Relaxed structures from a DFT study of interstitial Zn at the As core of the 30° Shockley partial in GaAs (F-43m)

They can include metastable forms and reference structures, such as a clean host or a free molecule. Learned potentials proposed many of the starting structures, and made any amorphous part.

The defect in the dipole's cell (As288Ga288Zn, charge -1, net moment 1 μB), relaxed in r2SCAN:
577
Lattice="21.4436 -19.6645 0.9696 20.3312 19.6645 -0.8532 0 0 16.0337" pbc="T T T"
As 12.494 9.41 -0.36
Ga 28.73 10.245 -0.281
As 17.196 6.136 -0.185
As 24.155 6.132 -0.151
Ga 19.516 6.946 -0.151
Ga 26.461 6.949 -0.203
As 19.492 9.401 -0.161
As 26.432 9.402 -0.205
Ga 14.829 10.219 -0.233
Ga 21.81 10.217 -0.154
As 14.854 12.68 -0.203
Ga 17.259 3.681 -0.121
Ga 24.221 3.679 -0.098
As 21.815 12.673 -0.116
Ga 17.185 13.491 -0.128
Ga 24.129 13.492 -0.143
As 24.162 15.95 -0.066
Ga 15.134 0.413 0.046
As 17.245 15.946 -0.04
Ga 19.575 16.779 -0.01
As 12.843 -0.429 0.101
Ga 26.86 -2.853 0.236
Ga 12.956 -2.889 0.27
Zn 9.472 -0.602 0.32
As 29.294 -6.931 0.401
As 31.642 -3.581 0.396
Ga 10.704 -6.201 0.467
Ga 31.623 -6.062 0.495
As 10.68 -3.757 0.468
As 8.39 -6.982 0.606
Ga 6.141 -2.89 0.743
Ga 33.997 -2.803 0.864
As 6.268 -0.413 0.913
Ga 3.98 0.431 0.961
As 41.19 -0.422 1.117
Ga 38.911 0.418 1.172
As 4.226 2.885 1.21
As 34.158 -0.361 1.284
Ga 6.582 3.689 1.285
As 6.639 6.15 1.374
Ga 34.488 3.75 1.51
As 34.528 6.191 1.54
Ga 8.985 6.933 1.553
Ga 11.329 10.259 1.617
As 11.417 2.819 1.691
As 32.188 3.001 1.678
As 13.689 6.133 1.722
Ga 29.91 7.007 1.674
As 29.893 9.445 1.698
Ga 13.745 3.674 1.798
As 27.623 6.143 1.793
Ga 16.018 6.949 1.805
As 16.002 9.406 1.785
As 22.964 9.396 1.847
Ga 18.328 10.219 1.84
Ga 25.273 10.21 1.81
As 25.264 12.659 1.848
As 18.438 2.862 1.905
As 25.383 2.862 1.91
Ga 20.748 3.677 1.917
Ga 27.679 3.687 1.851
As 20.683 6.129 1.861
Ga 22.994 6.943 1.854
As 18.342 12.675 1.878
Ga 20.663 13.495 1.898
As 23.223 -0.415 2.046
As 30.04 -0.404 1.955
Ga 18.581 0.411 2.042
Ga 25.521 0.409 2.009
As 20.713 15.95 1.982
Ga 23.032 16.786 1.966
As 16.289 -0.413 2.071
As 18.724 -16.784 2.215
Ga 21.037 -15.952 2.184
As 21.046 -3.681 2.187
Ga 16.406 -2.865 2.2
Ga 23.357 -2.866 2.19
Ga 11.771 0.421 2.151
As 21.105 -13.497 2.257
Ga 16.499 -12.665 2.314
Ga 23.425 -12.677 2.269
As 16.505 -10.215 2.335
As 23.45 -10.221 2.293
Ga 18.813 -9.401 2.292
Ga 25.775 -9.408 2.338
As 25.768 -6.951 2.308
As 18.792 -6.949 2.272
Ga 14.159 -6.15 2.336
Ga 21.103 -6.133 2.256
As 14.113 -3.699 2.275
As 28.052 -3.674 2.284
Ga 30.371 -2.816 2.321
Ga 11.877 -9.425 2.448
Ga 28.093 -6.13 2.378
Ga 32.166 0.661 2.379
As 30.45 -10.253 2.482
As 11.861 -6.983 2.462
As 32.792 -6.929 2.536
Ga 7.237 -6.195 2.639
Ga 9.554 -3.028 2.553
As 9.588 -0.589 2.642
As 7.241 -3.755 2.716
Ga 35.134 -6.145 2.759
As 35.187 -3.688 2.847
Ga 37.543 -2.887 2.944
As 2.843 -0.412 2.963
Ga 0.553 0.423 3.027
Ga 7.403 0.449 2.972
As 37.778 -0.434 3.158
Ga 35.498 0.368 3.253
As 7.771 2.868 3.302
As 35.614 2.856 3.464
Ga 10.164 3.602 3.624
As 10.159 6.086 3.593
Ga 33.378 7.004 3.558
As 12.495 9.413 3.649
Ga 31.083 3.856 3.692
As 31.05 6.27 3.682
Ga 12.491 6.937 3.7
Ga 28.738 10.229 3.728
As 14.944 2.855 3.841
As 28.841 2.868 3.843
As 17.196 6.134 3.825
Ga 26.465 6.954 3.804
As 19.492 9.4 3.846
As 26.433 9.403 3.804
Ga 14.827 10.226 3.777
As 14.847 12.689 3.808
As 21.918 2.858 3.932
Ga 17.259 3.681 3.89
Ga 24.219 3.676 3.909
As 24.16 6.13 3.856
Ga 19.516 6.946 3.858
Ga 21.809 10.216 3.855
As 21.815 12.671 3.892
Ga 17.181 13.494 3.885
Ga 24.128 13.492 3.87
As 24.164 15.948 3.946
Ga 22.056 0.407 4.037
Ga 28.913 0.387 3.979
As 17.235 15.95 3.979
Ga 19.566 16.783 4.002
As 19.761 -0.411 4.053
As 26.63 -0.417 4.055
Ga 15.158 0.41 4.082
As 22.183 -16.779 4.179
Ga 17.575 -15.96 4.236
Ga 24.515 -15.951 4.194
As 17.575 -3.684 4.207
As 24.533 -3.687 4.218
Ga 19.876 -2.862 4.178
As 12.889 -0.441 4.159
As 17.64 -13.502 4.301
As 24.585 -13.494 4.272
Ga 19.95 -12.679 4.269
Ga 26.919 -12.684 4.342
As 19.968 -10.223 4.293
Ga 15.348 -9.403 4.347
Ga 22.283 -9.406 4.293
As 15.326 -6.956 4.331
As 22.268 -6.952 4.27
Ga 17.629 -6.135 4.273
Ga 24.588 -6.14 4.296
Ga 12.964 -2.898 4.289
Ga 26.849 -2.861 4.253
As 13.045 -10.224 4.431
As 26.951 -10.221 4.355
As 29.297 -6.93 4.409
As 31.656 -3.58 4.4
Ga 29.286 -9.405 4.461
Ga 10.713 -6.21 4.503
Ga 31.627 -6.063 4.501
As 10.701 -3.778 4.537
As 8.397 -6.994 4.62
Ga 6.145 -2.891 4.763
Ga 34.035 -2.841 4.857
As 6.269 -0.427 4.939
Ga 32.248 0.656 4.861
Ga 3.998 0.43 4.985
As 41.16 -0.417 5.132
Ga 38.869 0.418 5.205
As 4.231 2.886 5.223
As 34.366 -0.428 5.28
Ga 6.587 3.691 5.306
As 6.64 6.151 5.386
Ga 34.508 3.756 5.484
As 34.535 6.195 5.539
As 32.225 2.981 5.64
Ga 8.986 6.933 5.565
Ga 11.327 10.26 5.626
As 11.399 2.798 5.689
As 13.683 6.122 5.73
Ga 29.904 7.012 5.715
As 29.893 9.446 5.723
Ga 13.726 3.657 5.806
Ga 27.671 3.689 5.83
As 27.618 6.144 5.802
Ga 16.011 6.943 5.812
As 15.999 9.402 5.791
Ga 18.326 10.214 5.848
Ga 25.273 10.209 5.82
As 30.238 -0.346 5.95
As 18.444 2.862 5.913
As 25.376 2.861 5.919
Ga 20.751 3.677 5.926
As 20.685 6.13 5.869
Ga 22.996 6.943 5.86
As 22.963 9.395 5.855
As 18.342 12.669 5.883
As 25.265 12.657 5.858
Ga 20.662 13.492 5.905
Ga 18.614 0.413 6.05
Ga 25.485 0.407 6.044
As 20.711 15.947 5.986
Ga 23.027 16.785 5.972
As 16.335 -0.417 6.08
As 23.198 -0.418 6.067
Ga 11.608 0.365 6.103
As 18.714 -16.783 6.226
Ga 21.031 -15.953 6.195
As 21.042 -3.682 6.197
Ga 16.418 -2.87 6.208
Ga 23.352 -2.868 6.201
As 21.102 -13.496 6.266
Ga 16.504 -12.662 6.318
Ga 23.424 -12.675 6.278
As 16.506 -10.214 6.342
As 23.451 -10.218 6.301
Ga 18.813 -9.399 6.3
Ga 25.778 -9.404 6.348
As 18.791 -6.948 6.281
As 25.776 -6.944 6.316
Ga 14.168 -6.157 6.345
Ga 21.1 -6.134 6.266
As 14.13 -3.707 6.287
As 28.074 -3.655 6.289
Ga 30.399 -2.779 6.32
Ga 28.104 -6.117 6.385
As 30.45 -10.254 6.492
Ga 11.887 -9.455 6.457
As 11.884 -7.026 6.467
As 32.788 -6.928 6.547
Ga 7.237 -6.193 6.647
Ga 9.542 -2.976 6.569
As 7.242 -3.757 6.732
Ga 35.128 -6.143 6.778
As 35.171 -3.684 6.881
Ga 37.522 -2.873 6.961
As 9.584 -0.605 7.022
As 2.828 -0.414 6.961
Ga 0.554 0.426 7.021
Ga 7.405 0.405 6.977
As 37.695 -0.413 7.2
Ga 35.403 0.45 7.335
As 7.763 2.841 7.311
As 35.594 2.908 7.483
Ga 10.155 3.584 7.623
As 10.158 6.074 7.601
Ga 33.379 6.979 7.569
Ga 31.083 3.732 7.678
As 31.071 6.182 7.681
Ga 12.487 6.933 7.705
As 12.493 9.409 7.656
Ga 28.728 10.24 7.737
As 14.944 2.849 7.843
As 28.811 2.889 7.842
As 17.196 6.134 7.831
Ga 26.46 6.946 7.815
As 26.431 9.397 7.813
Ga 14.827 10.218 7.784
As 14.852 12.679 7.813
Ga 28.996 0.445 7.914
As 21.919 2.858 7.943
Ga 17.255 3.68 7.894
Ga 24.221 3.678 7.919
As 24.155 6.13 7.866
Ga 19.515 6.946 7.866
As 19.491 9.4 7.855
Ga 21.807 10.216 7.863
As 21.811 12.67 7.901
Ga 17.183 13.49 7.888
Ga 24.123 13.493 7.876
As 26.697 -0.405 8.033
As 17.24 15.945 7.975
As 24.156 15.947 7.953
Ga 19.568 16.78 8.005
As 12.901 -0.437 8.094
As 19.756 -0.413 8.076
Ga 15.163 0.4 8.059
Ga 22.046 0.406 8.059
As 22.183 -16.777 8.185
Ga 17.574 -15.953 8.25
Ga 24.515 -15.949 8.202
As 17.577 -3.687 8.22
As 24.54 -3.679 8.225
Ga 19.876 -2.865 8.19
As 17.637 -13.495 8.312
As 24.585 -13.492 8.28
Ga 19.948 -12.676 8.278
As 19.968 -10.22 8.301
Ga 22.284 -9.403 8.301
As 15.327 -6.964 8.344
As 22.271 -6.948 8.278
Ga 17.629 -6.138 8.286
Ga 24.591 -6.134 8.303
Ga 12.959 -2.892 8.285
Ga 26.859 -2.853 8.253
Ga 26.921 -12.687 8.353
As 13.045 -10.246 8.446
As 26.95 -10.223 8.366
Ga 15.345 -9.413 8.358
As 29.294 -6.93 8.419
As 31.641 -3.58 8.412
Ga 29.284 -9.404 8.469
Ga 10.731 -6.258 8.49
Ga 31.622 -6.061 8.512
As 10.725 -3.851 8.495
As 8.398 -6.993 8.626
Ga 6.128 -2.869 8.764
Ga 33.998 -2.802 8.881
As 6.204 -0.406 8.951
Ga 3.947 0.431 8.995
As 41.177 -0.421 9.124
Ga 38.902 0.419 9.182
As 4.222 2.884 9.233
As 34.16 -0.36 9.3
Ga 6.59 3.672 9.309
As 6.64 6.138 9.396
Ga 34.488 3.75 9.53
As 34.528 6.19 9.562
Ga 8.984 6.93 9.568
Ga 11.327 10.259 9.633
As 11.418 2.795 9.693
As 32.188 3 9.695
As 13.687 6.127 9.735
Ga 29.909 7.001 9.691
As 29.895 9.438 9.714
Ga 13.731 3.665 9.805
As 27.623 6.139 9.81
Ga 16.014 6.946 9.82
As 16 9.404 9.801
Ga 25.273 10.21 9.825
As 18.438 2.862 9.92
As 25.383 2.861 9.928
Ga 20.747 3.677 9.933
Ga 27.679 3.684 9.869
As 20.683 6.129 9.878
Ga 22.994 6.943 9.871
As 22.963 9.395 9.863
Ga 18.325 10.217 9.857
As 18.337 12.673 9.894
As 25.266 12.659 9.861
Ga 20.657 13.492 9.914
As 9.499 -0.613 9.956
As 30.041 -0.403 9.972
Ga 25.521 0.408 10.028
As 20.701 15.947 9.998
Ga 23.016 16.783 9.976
As 16.31 -0.416 10.086
As 23.223 -0.415 10.069
Ga 11.694 0.359 10.068
Ga 18.594 0.412 10.064
As 18.719 -16.783 10.231
Ga 21.032 -15.95 10.2
As 21.047 -3.681 10.207
Ga 16.413 -2.868 10.217
Ga 23.357 -2.866 10.209
As 21.102 -13.495 10.273
Ga 16.499 -12.665 10.333
Ga 23.422 -12.675 10.284
As 23.448 -10.219 10.309
Ga 18.813 -9.401 10.31
As 25.767 -6.95 10.325
As 18.792 -6.949 10.292
Ga 21.103 -6.133 10.275
As 14.125 -3.705 10.286
As 28.051 -3.674 10.301
Ga 30.371 -2.816 10.338
As 16.504 -10.216 10.355
Ga 25.774 -9.407 10.355
Ga 14.165 -6.155 10.353
Ga 28.093 -6.13 10.396
Ga 32.167 0.66 10.396
As 30.449 -10.256 10.499
Ga 11.888 -9.458 10.47
As 11.883 -7.028 10.48
Ga 9.557 -2.968 10.474
As 32.791 -6.929 10.553
Ga 7.237 -6.184 10.647
As 7.252 -3.748 10.72
Ga 35.133 -6.145 10.776
As 35.186 -3.688 10.864
Ga 37.542 -2.886 10.961
As 2.785 -0.415 10.971
Ga 0.514 0.427 11.043
Ga 7.511 0.38 10.951
As 37.779 -0.434 11.175
Ga 35.499 0.368 11.271
As 7.787 2.829 11.318
As 35.613 2.856 11.483
Ga 10.164 3.592 11.614
As 10.163 6.079 11.606
Ga 33.379 7.001 11.585
Ga 31.084 3.855 11.71
As 31.051 6.269 11.701
Ga 12.492 6.937 11.71
As 12.495 9.412 11.664
Ga 28.737 10.227 11.74
As 14.94 2.856 11.849
As 17.194 6.133 11.839
Ga 26.465 6.953 11.82
As 26.433 9.402 11.819
Ga 14.827 10.226 11.793
As 14.846 12.688 11.825
As 21.916 2.858 11.949
As 28.842 2.868 11.861
Ga 17.256 3.679 11.902
Ga 24.218 3.675 11.926
As 24.159 6.129 11.873
Ga 19.514 6.944 11.874
As 19.491 9.399 11.863
Ga 21.807 10.214 11.871
As 21.811 12.669 11.907
Ga 17.179 13.494 11.903
Ga 24.123 13.489 11.878
Ga 28.914 0.387 11.997
As 17.233 15.949 11.997
As 24.154 15.944 11.954
Ga 19.562 16.782 12.02
As 12.856 -0.442 12.104
As 19.757 -0.411 12.08
As 26.631 -0.416 12.074
Ga 15.131 0.408 12.062
Ga 22.053 0.407 12.06
As 22.174 -16.777 12.195
Ga 24.507 -15.946 12.205
As 17.574 -3.683 12.229
As 24.533 -3.687 12.237
Ga 19.875 -2.862 12.199
Ga 17.573 -15.96 12.254
As 17.639 -13.502 12.32
As 24.581 -13.49 12.289
Ga 19.949 -12.679 12.286
As 19.967 -10.223 12.311
Ga 22.283 -9.406 12.31
As 22.269 -6.952 12.288
Ga 17.63 -6.134 12.295
Ga 24.588 -6.139 12.313
Ga 12.967 -2.893 12.286
Ga 26.85 -2.861 12.27
Ga 26.918 -12.685 12.354
As 26.95 -10.221 12.372
Ga 15.348 -9.402 12.369
As 15.326 -6.954 12.354
As 29.298 -6.931 12.426
As 31.656 -3.58 12.418
As 13.047 -10.227 12.464
Ga 29.285 -9.406 12.477
Ga 10.713 -6.218 12.48
Ga 31.627 -6.063 12.518
As 10.705 -3.786 12.46
As 8.396 -6.996 12.625
Ga 6.131 -2.896 12.755
Ga 34.035 -2.842 12.875
As 6.2 -0.423 12.888
Ga 32.25 0.656 12.88
Ga 3.944 0.437 12.967
As 41.151 -0.417 13.159
Ga 38.863 0.417 13.229
As 4.225 2.886 13.231
As 34.369 -0.429 13.299
Ga 6.588 3.686 13.291
As 6.639 6.147 13.397
Ga 34.509 3.755 13.505
As 34.536 6.194 13.563
Ga 8.987 6.928 13.573
Ga 11.327 10.258 13.641
As 11.418 2.816 13.699
As 32.225 2.98 13.658
As 13.688 6.131 13.744
Ga 29.905 7.015 13.732
As 29.892 9.451 13.738
Ga 13.74 3.672 13.816
Ga 27.671 3.691 13.847
As 27.619 6.146 13.819
Ga 16.016 6.948 13.828
As 16.001 9.405 13.808
Ga 25.273 10.208 13.835
As 18.438 2.862 13.929
As 25.377 2.862 13.936
Ga 20.748 3.675 13.943
As 20.683 6.129 13.886
Ga 22.995 6.942 13.877
As 22.963 9.394 13.871
Ga 18.328 10.215 13.864
As 18.343 12.671 13.901
As 25.262 12.658 13.868
Ga 20.664 13.492 13.921
As 9.453 -0.583 14.004
As 30.24 -0.346 13.967
As 20.714 15.947 14.003
Ga 23.03 16.784 13.982
As 16.291 -0.413 14.088
As 23.198 -0.418 14.087
Ga 11.697 0.395 14.081
Ga 18.585 0.411 14.067
Ga 25.485 0.408 14.062
As 18.712 -16.784 14.244
Ga 21.028 -15.952 14.212
As 21.042 -3.682 14.216
Ga 16.409 -2.865 14.225
Ga 23.352 -2.868 14.219
As 21.101 -13.496 14.283
Ga 16.504 -12.661 14.337
Ga 23.422 -12.674 14.294
As 23.451 -10.217 14.318
Ga 18.814 -9.4 14.319
As 18.791 -6.948 14.3
As 25.776 -6.944 14.332
Ga 21.101 -6.134 14.284
As 14.116 -3.697 14.299
As 28.075 -3.655 14.306
Ga 30.4 -2.779 14.337
As 16.506 -10.213 14.362
Ga 25.778 -9.403 14.363
Ga 14.161 -6.149 14.362
Ga 28.105 -6.117 14.402
As 30.45 -10.257 14.508
Ga 11.879 -9.43 14.479
As 11.866 -6.99 14.482
Ga 9.536 -3.007 14.465
As 32.788 -6.929 14.564
Ga 7.235 -6.199 14.652
As 7.235 -3.757 14.727
Ga 35.128 -6.144 14.796
As 35.172 -3.685 14.899
Ga 7.332 0.461 14.887
Ga 37.522 -2.874 14.98
As 2.835 -0.414 14.976
Ga 0.556 0.424 15.045
As 37.696 -0.415 15.225
As 7.77 2.859 15.318
Ga 35.404 0.448 15.356
As 35.596 2.905 15.502
Ga 10.171 3.592 15.631
As 10.159 6.078 15.618
Ga 33.376 6.99 15.587
Ga 31.084 3.734 15.695
As 31.07 6.186 15.698
Ga 12.492 6.935 15.721
Ga 28.998 0.446 15.93
As 14.941 2.859 15.861
As 28.812 2.89 15.858
As 26.699 -0.405 16.049
As 21.918 2.858 15.959
As 19.743 -0.412 16.088
Ga 22.038 0.406 16.074
As 22.184 -16.778 16.201
Ga 24.514 -15.948 16.211
As 17.569 -3.683 16.237
As 24.542 -3.68 16.241
Ga 19.871 -2.864 16.207
Ga 17.575 -15.954 16.268
As 17.638 -13.497 16.329
As 24.585 -13.492 16.296
Ga 19.95 -12.677 16.296
As 19.97 -10.221 16.319
Ga 22.286 -9.404 16.318
As 22.273 -6.949 16.295
Ga 17.625 -6.136 16.302
Ga 24.593 -6.135 16.319
Ga 26.919 -12.685 16.362
As 26.95 -10.222 16.38
Ga 15.343 -9.408 16.375
As 15.32 -6.958 16.36
As 13.038 -10.23 16.465
Ga 29.284 -9.405 16.484
